Relaxed structures from a DFT study of the intrinsic stacking fault on (111) in a random fcc Ag0.75Au0.25 alloy

They can include metastable forms and reference structures, such as a clean host or a free molecule. Learned potentials proposed many of the starting structures, and made any amorphous part.

The alloy (54 Ag and 18 Au atoms), relaxed in r2SCAN:
72
Lattice="8.7149 -5.0316 0 0 10.0631 0 -1.4525 0.8386 14.2663" pbc="T T T"
Ag 5.816 -3.357 1.198
Ag 4.367 -0.842 1.192
Ag 7.276 -0.832 1.198
Au -0.001 1.671 1.199
Au 2.902 1.662 1.209
Ag 5.806 1.672 1.196
Ag 1.459 4.189 1.196
Au 4.363 4.19 1.189
Ag 7.252 4.192 1.184
Ag 0.01 6.711 1.198
Ag 2.913 6.712 1.194
Ag 1.448 9.221 1.19
Au 4.368 -2.497 3.567
Ag 7.274 -2.508 3.573
Ag 2.906 -0.008 3.575
Ag 5.824 0.001 3.575
Ag 1.449 2.515 3.583
Ag 4.358 2.503 3.575
Ag 7.26 2.512 3.57
Ag 0.003 5.038 3.577
Ag 2.908 5.034 3.572
Au 5.821 5.024 3.586
Au 1.439 7.543 3.568
Ag -0.01 10.062 3.576
Ag 7.274 -4.197 5.95
Ag 5.809 -1.664 5.945
Ag 1.452 0.839 5.946
Ag 7.249 0.837 5.95
Ag -0.003 3.358 5.947
Au 2.907 3.351 5.938
Ag 0 8.372 5.948
Au 2.892 -1.662 5.958
Ag 4.354 0.848 5.955
Ag 5.816 3.347 5.951
Ag 1.452 5.864 5.953
Au 4.37 5.876 5.952
Au 5.815 -3.347 8.324
Ag 4.353 -0.825 8.327
Ag 7.247 -0.836 8.324
Au -0.003 1.664 8.312
Ag 2.901 1.692 8.327
Ag 5.808 1.683 8.332
Au 1.433 4.207 8.321
Ag 4.365 4.198 8.318
Ag 7.271 4.181 8.322
Ag -0.012 6.699 8.321
Ag 2.908 6.713 8.318
Ag 1.46 9.218 8.321
Ag 7.247 -2.528 10.694
Ag 2.915 0.006 10.696
Ag 5.807 0.006 10.694
Au 1.442 2.513 10.698
Ag 4.353 2.524 10.696
Ag 7.267 2.52 10.691
Ag -0.009 5.038 10.699
Au 2.903 5.042 10.694
Ag 5.806 5.019 10.701
Ag 4.359 7.544 10.695
Ag 1.468 7.551 10.695
Au 0.009 10.039 10.705
Ag 2.916 -1.668 13.083
Ag 5.806 -1.687 13.076
Ag 1.458 0.843 13.078
Au 4.366 0.837 13.08
Au 7.275 0.855 13.072
Au -0.02 3.347 13.062
Ag 5.81 3.344 13.085
Ag 2.891 3.354 13.074
Ag 1.451 5.886 13.082
Ag 4.342 5.862 13.067
Ag 7.247 5.854 13.076
Ag 0.01 8.396 13.081

The alloy (54 Ag and 18 Au atoms), relaxed in r2SCAN:
72
Lattice="8.7149 -5.0316 0 0 10.0631 0 0 -1.6772 14.265" pbc="T T T"
Ag 7.251 -4.194 1.179
Ag 2.902 -1.672 1.186
Ag 5.804 -1.677 1.195
Ag 8.71 -1.685 1.184
Au 1.439 0.835 1.192
Au 4.361 0.832 1.187
Ag 7.27 0.836 1.196
Ag 2.905 3.344 1.186
Au 5.815 3.355 1.167
Ag 1.462 5.872 1.178
Ag 4.356 5.868 1.182
Ag 0.006 8.387 1.185
Ag 4.349 -2.529 3.568
Ag 7.255 -2.505 3.563
Ag 0.017 0.018 3.579
Ag 2.91 0.005 3.569
Ag 5.807 -0.005 3.575
Ag 8.707 0.002 3.562
Ag 1.444 2.524 3.576
Ag 4.372 2.518 3.571
Au 7.293 2.523 3.573
Au 2.883 5.025 3.56
Au 5.819 5.043 3.565
Ag 1.454 7.548 3.57
Ag 7.257 -4.177 5.942
Ag 2.908 -1.672 5.942
Ag 8.698 -1.677 5.944
Au 4.363 0.838 5.946
Ag 7.272 0.837 5.95
Ag 2.904 3.346 5.947
Ag 5.803 -1.666 5.957
Ag 1.452 0.844 5.951
Au 5.827 3.355 5.956
Ag 1.453 5.855 5.953
Au 4.349 5.878 5.961
Ag 0.019 8.386 5.953
Ag 8.697 -3.353 8.323
Ag 5.806 -3.342 8.328
Au 1.451 -0.852 8.314
Ag 4.354 -0.827 8.329
Ag 7.263 -0.833 8.329
Au 2.885 1.691 8.326
Ag 5.82 1.68 8.321
Ag 1.441 4.181 8.32
Ag 4.359 4.194 8.319
Au 7.266 4.199 8.325
Ag 0.011 6.697 8.324
Ag 2.914 6.703 8.318
Ag 8.704 -5.043 10.695
Ag 4.365 -2.517 10.701
Ag 7.256 -2.509 10.694
Au 2.899 -0.002 10.703
Ag 5.809 0.007 10.693
Ag 1.439 2.521 10.697
Au 4.358 2.524 10.7
Ag 7.264 2.506 10.7
Ag 0.005 5.034 10.694
Ag 2.918 5.033 10.69
Ag 5.811 5.023 10.692
Au 1.466 7.521 10.705
Ag 7.252 -4.201 13.064
Ag 2.909 -1.674 13.068
Au 5.812 -1.691 13.066
Au 1.436 0.848 13.069
Ag 4.357 0.839 13.067
Ag 7.269 0.832 13.073
Ag 5.807 3.348 13.067
Ag 8.713 3.348 13.069
Au 0.002 3.364 13.074
Ag 2.902 3.363 13.071
Ag 1.459 5.871 13.072
Ag 4.365 5.861 13.08

The alloy (54 Ag and 18 Au atoms), relaxed in r2SCAN:
72
Lattice="8.7149 -5.0316 0 0 10.0631 0 1.4525 0.8386 14.2636" pbc="T T T"
Ag 5.818 -1.684 1.183
Ag 8.731 -1.676 1.185
Au 1.451 0.839 1.174
Au 4.368 0.824 1.193
Ag 7.272 0.83 1.186
Ag 2.913 3.35 1.18
Au 5.802 3.356 1.169
Ag 8.702 3.367 1.184
Ag 1.452 5.88 1.178
Ag 4.353 5.876 1.178
Ag 7.256 5.87 1.176
Ag 2.894 8.393 1.175
Au 5.815 6.732 3.548
Ag 8.723 -3.358 3.551
Ag 4.363 -0.836 3.567
Ag 7.277 -0.832 3.557
Ag 2.9 1.669 3.56
Ag 5.811 1.684 3.559
Ag 8.718 1.677 3.557
Ag 1.461 4.194 3.567
Ag 4.35 4.197 3.56
Au 7.259 4.187 3.562
Au 2.898 6.707 3.551
Ag 1.452 9.226 3.563
Ag 8.718 -1.668 5.938
Ag 1.464 0.842 5.944
Ag 4.356 0.833 5.935
Ag 7.258 0.834 5.948
Ag 2.91 3.348 5.943
Ag 8.71 3.357 5.949
Ag 1.441 5.872 5.94
Ag 4.353 5.868 5.946
Au 7.28 5.883 5.942
Ag 2.893 8.376 5.94
Au 5.804 -1.664 5.96
Au 5.809 3.346 5.951
Au 8.717 -3.352 8.322
Ag 4.362 -0.847 8.318
Ag 7.26 -0.828 8.335
Au 2.901 1.662 8.32
Ag 5.805 1.687 8.328
Ag 8.714 1.68 8.324
Ag 1.44 4.196 8.322
Au 4.341 4.205 8.322
Ag 7.27 4.196 8.324
Ag 2.895 6.7 8.318
Ag 5.809 6.71 8.323
Ag 1.458 9.213 8.323
Ag 7.264 -2.524 10.693
Au 2.916 -0.024 10.704
Ag 5.817 0 10.699
Ag 8.709 0.007 10.695
Ag 1.439 2.505 10.691
Au 4.354 2.515 10.708
Ag 7.263 2.52 10.696
Ag 2.896 5.038 10.697
Au 5.809 5.037 10.703
Ag 8.715 5.021 10.701
Ag 1.457 7.55 10.693
Ag 4.368 7.548 10.692
Ag 5.816 -1.682 13.075
Ag 8.711 -1.685 13.065
Ag 1.448 0.837 13.066
Ag 4.363 0.84 13.07
Au 7.269 0.82 13.069
Ag 8.721 3.346 13.073
Au 2.889 3.362 13.065
Ag 5.813 3.353 13.07
Au 1.46 5.883 13.07
Ag 4.355 5.883 13.076
Ag 7.259 5.866 13.07
Ag 2.907 8.392 13.073

The alloy (54 Ag and 18 Au atoms), relaxed in r2SCAN:
72
Lattice="8.7149 -5.0316 0 0 10.0631 0 -1.4525 0.8386 14.2656" pbc="T T T"
Ag 5.817 -1.688 1.185
Au 1.452 0.842 1.179
Au 4.368 0.816 1.195
Ag 7.271 0.828 1.185
Ag 2.914 3.349 1.18
Ag 0.015 3.357 1.174
Au 5.805 3.351 1.172
Ag 1.452 5.883 1.179
Ag 4.348 5.873 1.179
Ag 7.255 5.873 1.176
Ag -0.015 8.396 1.182
Ag 2.891 8.391 1.172
Au 5.819 -3.342 3.546
Ag 0.005 1.687 3.548
Ag 5.811 1.664 3.548
Au 2.886 6.711 3.544
Ag 1.44 -0.83 3.554
Ag 4.356 -0.85 3.557
Ag 7.281 -0.839 3.556
Ag 2.901 1.672 3.559
Ag 1.451 4.202 3.551
Ag 4.349 4.193 3.554
Au 7.261 4.191 3.559
Ag -0.004 6.711 3.559
Au 4.346 -2.506 5.936
Ag 7.258 -2.513 5.931
Ag 0.002 0 5.928
Ag 2.909 0.003 5.939
Ag 5.815 0.01 5.931
Ag 1.443 2.52 5.926
Au 4.347 2.502 5.929
Ag 7.262 2.519 5.934
Ag -0.01 5.036 5.939
Ag 2.891 5.026 5.933
Au 5.805 5.023 5.942
Ag 1.455 7.558 5.936
Au 5.813 -3.35 8.324
Ag 1.453 -0.839 8.315
Ag 4.357 -0.847 8.327
Ag 7.258 -0.834 8.326
Au 0.017 1.676 8.302
Ag 2.907 1.677 8.319
Ag 5.807 1.674 8.322
Au 1.451 4.209 8.313
Ag 4.366 4.187 8.318
Ag 7.269 4.197 8.323
Ag -0.006 6.71 8.308
Ag 2.902 6.708 8.317
Ag 7.255 -2.526 10.691
Ag 2.916 -0.005 10.696
Ag 5.808 0.008 10.697
Au 1.452 2.515 10.708
Ag 4.359 2.517 10.698
Ag 7.268 2.521 10.686
Ag -0.007 5.042 10.7
Au 2.911 5.037 10.705
Ag 5.812 5.024 10.704
Ag 4.361 7.536 10.696
Ag 1.466 7.551 10.693
Au 0.009 10.044 10.711
Ag 5.808 -1.684 13.064
Ag 1.461 0.838 13.072
Au 4.363 0.823 13.071
Au 7.271 0.853 13.071
Ag 2.91 3.35 13.072
Ag 5.816 3.348 13.074
Au -0.011 3.361 13.063
Ag 1.451 5.88 13.076
Ag 4.354 5.867 13.074
Ag 7.259 5.87 13.074
Ag 0.001 8.392 13.071
Ag 2.913 8.379 13.076

The alloy (54 Ag and 18 Au atoms), relaxed in r2SCAN:
72
Lattice="8.7149 -5.0316 0 0 10.0631 0 0 -1.6772 14.2647" pbc="T T T"
Ag 7.256 -4.188 1.183
Ag 2.89 -1.672 1.176
Ag 5.816 -1.688 1.185
Au 1.453 0.843 1.181
Au 4.369 0.819 1.188
Ag 7.271 0.828 1.186
Ag 0.016 3.358 1.179
Ag 2.917 3.353 1.183
Au 5.806 3.355 1.173
Ag 8.701 3.365 1.179
Ag 1.451 5.882 1.181
Ag 4.35 5.872 1.179
Au 5.817 -3.336 3.547
Au 2.886 6.708 3.541
Ag 1.442 -0.834 3.556
Ag 4.354 -0.845 3.555
Ag 7.278 -0.838 3.554
Ag 0.007 1.685 3.553
Ag 2.905 1.671 3.553
Ag 5.813 1.665 3.551
Ag 8.71 1.678 3.556
Ag 1.455 4.202 3.555
Ag 4.357 4.197 3.558
Au 7.268 4.185 3.561
Au 4.345 -2.502 5.932
Ag 7.262 -2.508 5.927
Ag 0.006 -0.006 5.928
Ag 2.903 0 5.926
Ag 5.805 0.008 5.934
Ag 8.705 -0.004 5.933
Ag 1.45 2.519 5.917
Au 4.357 2.509 5.915
Ag 7.266 2.505 5.929
Ag 2.904 5.028 5.932
Au 5.822 5.034 5.933
Ag 1.453 7.536 5.93
Au 7.262 -4.2 8.328
Ag 2.909 -1.678 8.309
Ag 5.81 -1.673 8.303
Ag 8.711 -1.684 8.31
Au 1.442 0.828 8.291
Ag 4.349 0.848 8.317
Ag 7.261 0.828 8.308
Ag 5.81 3.349 8.303
Au 2.893 3.367 8.307
Ag 1.447 5.864 8.308
Ag 4.369 5.88 8.301
Ag 0.002 8.367 8.304
Ag 4.351 -2.515 10.693
Ag 7.251 -2.506 10.69
Ag -0.001 -0.003 10.691
Au 2.897 0.002 10.696
Ag 5.802 0.001 10.685
Ag 8.711 0.001 10.691
Ag 1.455 2.524 10.692
Au 4.376 2.53 10.704
Ag 7.268 2.511 10.695
Ag 2.921 5.036 10.682
Ag 5.818 5.03 10.692
Au 1.453 7.528 10.696
Ag 7.261 -4.199 13.068
Ag 2.909 -1.675 13.075
Au 5.811 -1.695 13.068
Ag 4.363 0.839 13.069
Ag 7.266 0.83 13.075
Au 1.444 0.851 13.071
Au 0.008 3.368 13.068
Ag 2.904 3.366 13.074
Ag 5.812 3.354 13.076
Ag 8.712 3.358 13.073
Ag 1.454 5.873 13.072
Ag 4.36 5.866 13.075

The alloy (54 Ag and 18 Au atoms), relaxed in r2SCAN:
72
Lattice="8.7149 -5.0316 0 0 10.0631 0 1.4525 0.8386 14.2649" pbc="T T T"
Ag 5.812 -1.687 1.182
Ag 8.729 -1.68 1.18
Au 1.452 0.839 1.179
Au 4.366 0.818 1.199
Ag 7.264 0.833 1.181
Ag 2.917 3.347 1.183
Au 5.808 3.356 1.177
Ag 8.698 3.368 1.18
Ag 1.448 5.877 1.183
Ag 4.346 5.871 1.177
Ag 7.257 5.877 1.184
Ag 2.886 8.386 1.173
Ag 7.275 -0.838 3.549
Au 2.884 6.706 3.544
Au 5.814 6.726 3.544
Ag 8.724 -3.344 3.558
Ag 4.354 -0.849 3.56
Ag 2.905 1.672 3.556
Ag 5.814 1.666 3.555
Ag 8.708 1.676 3.554
Ag 1.453 4.2 3.556
Ag 4.357 4.196 3.553
Au 7.271 4.191 3.565
Ag 1.442 9.231 3.555
Ag 7.261 -2.5 5.923
Ag 2.905 0 5.926
Ag 5.808 0.01 5.934
Ag 8.702 -0.002 5.929
Ag 1.453 2.519 5.926
Au 4.358 2.514 5.916
Ag 7.268 2.512 5.931
Ag 2.904 5.027 5.931
Au 5.821 5.04 5.932
Ag 8.727 5.029 5.931
Ag 1.452 7.534 5.926
Au 4.347 7.561 5.939
Ag 5.805 -1.666 8.307
Ag 8.705 -1.676 8.305
Au 1.454 0.828 8.289
Ag 7.266 0.845 8.308
Ag 4.364 0.851 8.305
Ag 8.725 3.344 8.306
Au 2.891 3.364 8.3
Ag 5.819 3.359 8.296
Ag 1.441 5.861 8.3
Ag 4.359 5.872 8.306
Au 7.269 5.879 8.298
Ag 2.91 8.377 8.298
Ag 8.703 -3.359 10.687
Ag 4.36 -0.839 10.682
Ag 7.261 -0.839 10.676
Au 2.91 1.668 10.686
Ag 5.824 1.677 10.679
Ag 8.724 1.677 10.686
Ag 1.455 4.194 10.68
Au 4.372 4.193 10.679
Ag 7.264 4.196 10.679
Ag 2.906 6.713 10.677
Ag 5.812 6.708 10.684
Au 1.46 9.223 10.688
Ag 5.799 -1.689 13.061
Ag 8.704 -1.68 13.06
Ag 1.455 0.846 13.067
Ag 4.364 0.834 13.068
Au 7.25 0.825 13.058
Au 2.91 3.353 13.067
Ag 5.825 3.36 13.066
Ag 8.719 3.359 13.06
Au 1.447 5.868 13.08
Ag 4.35 5.868 13.064
Ag 7.262 5.876 13.079
Ag 2.898 8.377 13.073

The alloy (54 Ag and 18 Au atoms), relaxed in r2SCAN:
72
Lattice="8.7151 -5.0317 0 0 10.0634 0 -1.4525 0.8386 14.2652" pbc="T T T"
Au 4.352 -0.856 1.188
Ag 7.252 -0.843 1.199
Au -0.005 1.675 1.211
Au 2.907 1.681 1.204
Ag 5.803 1.681 1.191
Ag 1.444 4.199 1.204
Ag 4.366 4.199 1.198
Ag 7.277 4.19 1.193
Ag -0.001 6.702 1.186
Ag 2.902 6.697 1.188
Ag 5.815 6.704 1.199
Ag 1.458 9.221 1.194
Ag 7.269 -2.516 3.582
Au 2.896 -0.021 3.594
Ag 5.803 -0.003 3.57
Ag 1.461 2.519 3.576
Au 4.361 2.533 3.585
Au 7.263 2.506 3.561
Ag -0.003 5.035 3.573
Ag 2.91 5.047 3.574
Ag 5.819 5.04 3.575
Ag 1.442 7.538 3.578
Ag 4.358 7.545 3.567
Ag -0.001 10.055 3.58
Ag 5.813 -1.672 5.946
Ag 1.449 0.834 5.949
Ag 7.257 0.837 5.947
Au 0.002 3.369 5.932
Au 2.92 3.372 5.946
Ag -0.011 8.374 5.949
Ag 2.899 8.381 5.944
Ag 4.356 0.833 5.952
Ag 5.816 3.355 5.951
Ag 1.461 5.874 5.956
Ag 4.367 5.89 5.951
Au 7.256 5.871 5.958
Ag 5.803 -3.348 8.328
Ag 4.361 -0.841 8.314
Ag 7.271 -0.832 8.322
Au -0.005 1.681 8.331
Au 2.923 1.667 8.328
Ag 5.816 1.663 8.323
Au 1.463 4.21 8.336
Ag 4.361 4.186 8.319
Ag 7.259 4.184 8.316
Ag 0.002 6.714 8.325
Ag 2.901 6.725 8.325
Ag 1.446 9.225 8.312
Au 4.354 -2.51 10.692
Ag 7.263 -2.519 10.695
Ag 2.902 -0.003 10.691
Ag 5.813 -0.001 10.696
Ag 1.451 2.514 10.693
Ag 4.358 2.504 10.707
Ag 7.258 2.512 10.695
Ag 0.005 5.046 10.691
Ag 2.907 5.041 10.693
Au 5.804 5.014 10.686
Ag 1.452 7.557 10.709
Au -0.002 10.051 10.704
Ag 2.919 -1.677 13.08
Au 5.819 -1.678 13.071
Ag 1.453 0.834 13.068
Ag 4.358 0.839 13.081
Ag 7.261 0.848 13.071
Au -0.001 3.368 13.062
Au 2.895 3.36 13.065
Ag 5.794 3.351 13.082
Ag 1.447 5.879 13.081
Ag 4.352 5.867 13.078
Ag 7.257 5.86 13.08
Ag -0.006 8.387 13.08

The alloy (54 Ag and 18 Au atoms), relaxed in r2SCAN:
72
Lattice="8.7151 -5.0317 0 0 10.0634 0 0 -1.6772 14.2666" pbc="T T T"
Ag 7.262 -4.201 1.185
Ag 2.901 -1.684 1.183
Au 5.807 -1.689 1.177
Au 1.448 0.826 1.199
Au 4.362 0.842 1.182
Ag 7.266 0.841 1.191
Ag 0.003 3.347 1.178
Ag 2.906 3.343 1.19
Ag 5.807 3.358 1.181
Ag 1.444 5.872 1.18
Ag 4.347 5.868 1.185
Ag -0.001 8.388 1.18
Ag 8.714 -5.024 3.57
Au 4.342 -2.532 3.582
Ag 7.24 -2.507 3.57
Ag 2.908 0.008 3.572
Au 5.808 0.015 3.58
Ag 1.442 2.521 3.571
Ag 4.372 2.528 3.57
Ag 7.285 2.533 3.568
Au 0.01 5.028 3.56
Ag 2.901 5.02 3.565
Ag 5.81 5.031 3.562
Ag 1.455 7.541 3.574
Ag 7.262 -4.182 5.947
Ag 2.9 -1.676 5.949
Ag 8.712 -1.677 5.946
Ag 7.272 0.841 5.948
Au 1.453 0.854 5.934
Au 4.376 0.859 5.948
Ag 4.35 5.865 5.948
Ag 5.805 -1.679 5.956
Ag 2.916 3.357 5.95
Ag 5.82 3.372 5.952
Au 8.712 3.362 5.957
Ag 1.446 5.856 5.955
Ag 5.812 -3.356 8.314
Ag 7.271 -0.852 8.323
Au 1.448 -0.837 8.337
Au 4.377 -0.85 8.331
Ag 0.01 1.684 8.322
Au 2.919 1.691 8.335
Ag 5.816 1.67 8.322
Ag 8.711 1.672 8.315
Ag 1.456 4.196 8.325
Ag 4.354 4.206 8.325
Ag 7.256 4.197 8.326
Ag 2.898 6.71 8.316
Ag 8.706 -5.032 10.699
Ag 4.356 -2.521 10.698
Ag 7.265 -2.517 10.696
Ag 2.9 -0.002 10.695
Ag 5.813 -0.014 10.705
Ag 1.458 2.529 10.69
Ag 4.36 2.521 10.698
Au 7.258 2.494 10.69
Ag 0.001 5.026 10.694
Ag 2.907 5.036 10.708
Au 5.806 5.034 10.687
Au 1.451 7.532 10.706
Au 7.256 -4.188 13.071
Ag 2.9 -1.68 13.067
Ag 5.808 -1.673 13.075
Au 4.353 0.84 13.057
Ag 7.263 0.833 13.076
Au 1.44 0.852 13.059
Ag 5.81 3.344 13.069
Ag 8.713 3.349 13.074
Ag 0.001 3.364 13.066
Ag 2.903 3.351 13.083
Ag 1.459 5.862 13.075
Ag 4.361 5.862 13.071

The alloy (54 Ag and 18 Au atoms), relaxed in r2SCAN:
72
Lattice="8.7151 -5.0317 0 0 10.0634 0 1.4525 0.8386 14.2655" pbc="T T T"
Au 5.825 -1.691 1.171
Ag 8.718 -1.679 1.182
Au 1.444 0.831 1.183
Au 4.365 0.844 1.182
Ag 7.276 0.848 1.181
Ag 2.894 3.355 1.187
Ag 5.799 3.36 1.172
Ag 8.72 3.36 1.174
Ag 1.456 5.882 1.18
Ag 4.35 5.862 1.186
Ag 7.257 5.857 1.184
Ag 2.919 8.39 1.17
Ag 8.716 -3.363 3.558
Au 4.378 -0.845 3.564
Ag 7.281 -0.841 3.563
Ag 2.902 1.674 3.559
Au 5.817 1.687 3.561
Au 8.732 1.686 3.559
Ag 1.457 4.201 3.551
Ag 4.349 4.202 3.562
Ag 7.246 4.188 3.555
Ag 2.91 6.724 3.562
Ag 5.814 6.713 3.56
Ag 1.454 9.231 3.561
Ag 5.807 -1.69 5.948
Ag 8.703 -1.676 5.941
Au 1.442 0.842 5.949
Ag 4.357 0.839 5.941
Ag 7.265 0.841 5.946
Au 2.881 3.364 5.932
Au 5.815 3.36 5.947
Ag 8.729 3.361 5.946
Ag 1.444 5.876 5.942
Ag 4.357 5.86 5.949
Ag 7.263 5.87 5.938
Ag 2.916 8.385 5.941
Ag 8.705 -3.355 8.326
Ag 4.353 -0.836 8.318
Ag 7.263 -0.843 8.313
Au 2.899 1.678 8.336
Au 5.829 1.663 8.331
Ag 8.722 1.665 8.327
Ag 1.454 4.198 8.326
Au 4.362 4.208 8.343
Ag 7.262 4.182 8.319
Ag 2.905 6.716 8.319
Ag 5.804 6.717 8.326
Ag 1.452 9.217 8.315
Au 7.256 -2.514 10.687
Au 2.904 -0.014 10.707
Ag 5.809 -0.004 10.7
Ag 8.715 -0.001 10.699
Ag 1.442 2.513 10.7
Ag 4.353 2.514 10.696
Ag 7.265 2.502 10.706
Ag 2.907 5.045 10.691
Ag 5.81 5.033 10.7
Au 8.709 5.009 10.685
Ag 1.451 7.543 10.694
Ag 4.358 7.553 10.705
Ag 5.815 -1.689 13.071
Au 8.71 -1.673 13.07
Ag 1.45 0.833 13.075
Ag 4.356 0.84 13.067
Ag 7.263 0.847 13.078
Au 2.891 3.37 13.057
Au 5.801 3.356 13.065
Ag 8.715 3.353 13.074
Ag 1.454 5.884 13.069
Ag 4.355 5.87 13.08
Ag 7.264 5.859 13.067
Ag 2.915 8.381 13.073

The alloy (54 Ag and 18 Au atoms), relaxed in r2SCAN:
72
Lattice="8.7151 -5.0317 0 0 10.0634 0 -1.4525 0.8386 14.267" pbc="T T T"
Ag 2.911 -1.679 1.171
Au 5.817 -1.69 1.174
Au 1.44 0.832 1.192
Au 4.36 0.842 1.182
Ag 7.268 0.846 1.181
Ag -0.004 3.351 1.176
Ag 2.891 3.356 1.181
Ag 5.804 3.361 1.175
Ag 1.453 5.876 1.181
Ag 4.349 5.862 1.183
Ag 7.258 5.863 1.182
Ag 0.003 8.385 1.17
Ag 1.451 4.198 3.546
Ag 7.261 4.199 3.548
Ag 5.809 -3.354 3.553
Au 4.356 -0.857 3.556
Ag 7.264 -0.843 3.554
Ag 0.003 1.677 3.556
Ag 2.911 1.68 3.551
Au 5.814 1.693 3.558
Ag 4.356 4.208 3.552
Au 0 6.705 3.55
Ag 2.895 6.707 3.563
Ag 1.45 9.217 3.554
Ag 4.355 -2.511 5.932
Ag 7.267 -2.519 5.937
Ag 2.909 -0.002 5.929
Ag 5.815 -0.008 5.933
Au 1.457 2.529 5.911
Au 4.368 2.525 5.931
Ag 7.26 2.516 5.943
Ag 0.005 5.034 5.931
Ag 2.906 5.04 5.941
Ag 5.803 5.046 5.935
Ag 1.441 7.555 5.938
Au -0.011 10.062 5.926
Ag 5.805 -3.347 8.314
Ag 4.354 -0.846 8.315
Ag 7.26 -0.836 8.314
Au -0.003 1.689 8.335
Au 2.932 1.673 8.328
Ag 5.816 1.667 8.316
Au 1.456 4.208 8.334
Ag 4.374 4.189 8.317
Ag 7.274 4.194 8.314
Ag 0.002 6.7 8.319
Ag 2.904 6.712 8.314
Ag 1.449 9.226 8.309
Ag 7.256 -2.517 10.701
Ag 2.901 -0.005 10.695
Ag 5.81 0.001 10.699
Ag 1.453 2.515 10.7
Ag 4.362 2.504 10.707
Ag 7.263 2.508 10.69
Ag 0.001 5.044 10.698
Ag 2.91 5.034 10.7
Au 5.812 5.014 10.689
Au 4.353 7.547 10.694
Ag 1.455 7.552 10.701
Au 0.002 10.048 10.713
Au 5.803 -1.672 13.07
Ag 1.452 0.839 13.072
Ag 4.356 0.845 13.079
Ag 7.262 0.851 13.071
Au -0.011 3.368 13.057
Au 2.899 3.354 13.065
Ag 5.809 3.352 13.074
Ag 1.45 5.87 13.08
Ag 4.36 5.858 13.072
Ag 7.262 5.865 13.078
Ag 0.009 8.378 13.074
Ag 2.909 8.375 13.073

The alloy (54 Ag and 18 Au atoms), relaxed in r2SCAN:
72
Lattice="8.7151 -5.0317 0 0 10.0634 0 0 -1.6772 14.266" pbc="T T T"
Ag 7.257 -4.199 1.184
Ag 2.913 -1.678 1.172
Au 5.815 -1.687 1.174
Ag 8.711 -1.678 1.183
Au 1.443 0.834 1.196
Au 4.362 0.842 1.184
Ag 7.267 0.85 1.18
Ag 2.892 3.357 1.185
Ag 5.806 3.364 1.177
Ag 1.454 5.876 1.183
Ag 4.349 5.861 1.184
Ag 0.006 8.388 1.168
Ag 5.809 -3.355 3.549
Ag 1.449 4.198 3.548
Ag 7.268 4.202 3.55
Au 0 6.704 3.547
Ag 1.452 -0.851 3.554
Au 4.357 -0.859 3.563
Ag 7.259 -0.84 3.552
Ag 0.004 1.677 3.559
Ag 2.915 1.678 3.554
Au 5.816 1.696 3.562
Ag 4.359 4.208 3.554
Ag 2.895 6.701 3.562
Au 8.712 -5.037 5.932
Ag 4.353 -2.525 5.927
Ag 7.264 -2.51 5.928
Ag 2.901 -0.012 5.921
Ag 5.805 -0.002 5.93
Ag 8.709 -0.002 5.931
Au 1.448 2.529 5.902
Au 4.371 2.534 5.926
Ag 7.268 2.519 5.932
Ag 2.911 5.028 5.937
Ag 5.822 5.048 5.928
Ag 1.447 7.533 5.93
Ag 7.26 -4.189 8.312
Ag 2.906 -1.688 8.308
Ag 5.81 -1.675 8.303
Au 1.436 0.828 8.32
Au 4.355 0.819 8.311
Ag 7.261 0.831 8.301
Au 2.904 3.349 8.316
Ag 5.809 3.348 8.309
Ag 0.002 3.358 8.312
Ag 1.462 5.868 8.303
Ag 4.369 5.87 8.303
Ag 0.006 8.378 8.303
Ag 4.349 -2.526 10.695
Ag 7.245 -2.498 10.691
Ag 0.004 0.008 10.694
Ag 2.901 0.001 10.692
Ag 5.802 0.002 10.694
Ag 8.707 0 10.693
Ag 1.447 2.527 10.69
Ag 4.37 2.516 10.698
Au 7.286 2.516 10.685
Ag 2.911 5.017 10.691
Au 5.82 5.04 10.685
Au 1.466 7.529 10.7
Au 7.256 -4.18 13.074
Ag 2.903 -1.672 13.073
Ag 5.804 -1.662 13.077
Ag 8.712 -1.662 13.07
Au 4.349 0.844 13.069
Ag 7.264 0.844 13.072
Au 1.438 0.859 13.061
Ag 5.815 3.346 13.068
Ag 2.901 3.353 13.076
Ag 1.466 5.859 13.077
Ag 4.361 5.856 13.071
Ag 0.007 8.388 13.082

The alloy (54 Ag and 18 Au atoms), relaxed in r2SCAN:
72
Lattice="8.7151 -5.0317 0 0 10.0634 0 1.4525 0.8386 14.2636" pbc="T T T"
Au 5.815 -1.696 1.173
Ag 8.714 -1.684 1.185
Au 1.44 0.828 1.202
Au 4.363 0.839 1.192
Ag 7.266 0.845 1.182
Ag 2.892 3.354 1.18
Ag 5.807 3.36 1.18
Ag 8.716 3.357 1.173
Ag 1.451 5.874 1.179
Ag 4.343 5.86 1.186
Ag 7.254 5.859 1.185
Ag 2.908 8.383 1.169
Au 8.719 1.672 3.549
Ag 1.451 4.195 3.549
Ag 5.807 6.708 3.55
Ag 8.718 -3.354 3.561
Au 4.355 -0.857 3.56
Ag 7.259 -0.842 3.551
Ag 2.916 1.68 3.555
Au 5.819 1.696 3.567
Ag 4.359 4.207 3.555
Ag 7.268 4.201 3.553
Ag 2.895 6.703 3.563
Ag 1.452 9.213 3.558
Ag 7.268 -2.51 5.929
Ag 2.905 -0.004 5.922
Ag 5.81 -0.004 5.93
Ag 8.712 -0.002 5.925
Au 1.456 2.53 5.909
Au 4.374 2.535 5.929
Ag 7.271 2.521 5.933
Ag 2.912 5.036 5.934
Au 8.71 5.033 5.934
Ag 5.819 5.052 5.929
Ag 1.445 7.538 5.936
Ag 4.354 7.545 5.926
Ag 5.816 -1.677 8.294
Ag 8.728 -1.672 8.301
Au 1.454 0.845 8.302
Au 4.383 0.829 8.308
Ag 7.275 0.826 8.3
Ag 5.813 3.349 8.3
Au 2.918 3.371 8.318
Ag 8.708 3.355 8.302
Ag 1.455 5.876 8.304
Ag 4.35 5.887 8.299
Ag 7.255 5.875 8.306
Ag 2.9 8.393 8.295
Ag 8.708 -3.361 10.683
Ag 4.365 -0.831 10.692
Ag 7.279 -0.842 10.681
Ag 2.909 1.667 10.674
Ag 5.824 1.662 10.687
Ag 8.722 1.68 10.678
Ag 1.46 4.199 10.679
Ag 4.353 4.197 10.684
Au 7.239 4.178 10.673
Ag 2.902 6.727 10.685
Au 5.797 6.721 10.671
Au 1.449 9.227 10.69
Au 2.895 3.351 13.048
Ag 5.802 -1.692 13.059
Au 8.706 -1.684 13.057
Ag 1.454 0.842 13.069
Ag 4.357 0.843 13.068
Ag 7.264 0.831 13.069
Au 5.811 3.344 13.074
Ag 8.717 3.356 13.068
Ag 1.448 5.868 13.071
Ag 4.347 5.87 13.071
Ag 7.253 5.861 13.067
Ag 2.899 8.386 13.068
